Relaxed crystal structures

RbLiPt (P63/mmc), relaxed in r2SCAN:
{"group": "P6_3/mmc", "cell": {"a": 4.353, "c": 9.801}, "sites": [["Rb", "2a", 0, 0, 0], ["Pt", "2c", "1/3", "2/3", 0.25], ["Li", "2d", "1/3", "2/3", 0.75]]}

LiScPtSn (F-43m), relaxed in r2SCAN:
{"group": "F-43m", "cell": {"a": 6.483}, "sites": [["Sn", "4a", 0, 0, 0], ["Sc", "4b", 0.5, 0.5, 0.5], ["Pt", "4c", 0.25, 0.25, 0.25], ["Li", "4d", 0.75, 0.75, 0.75]]}
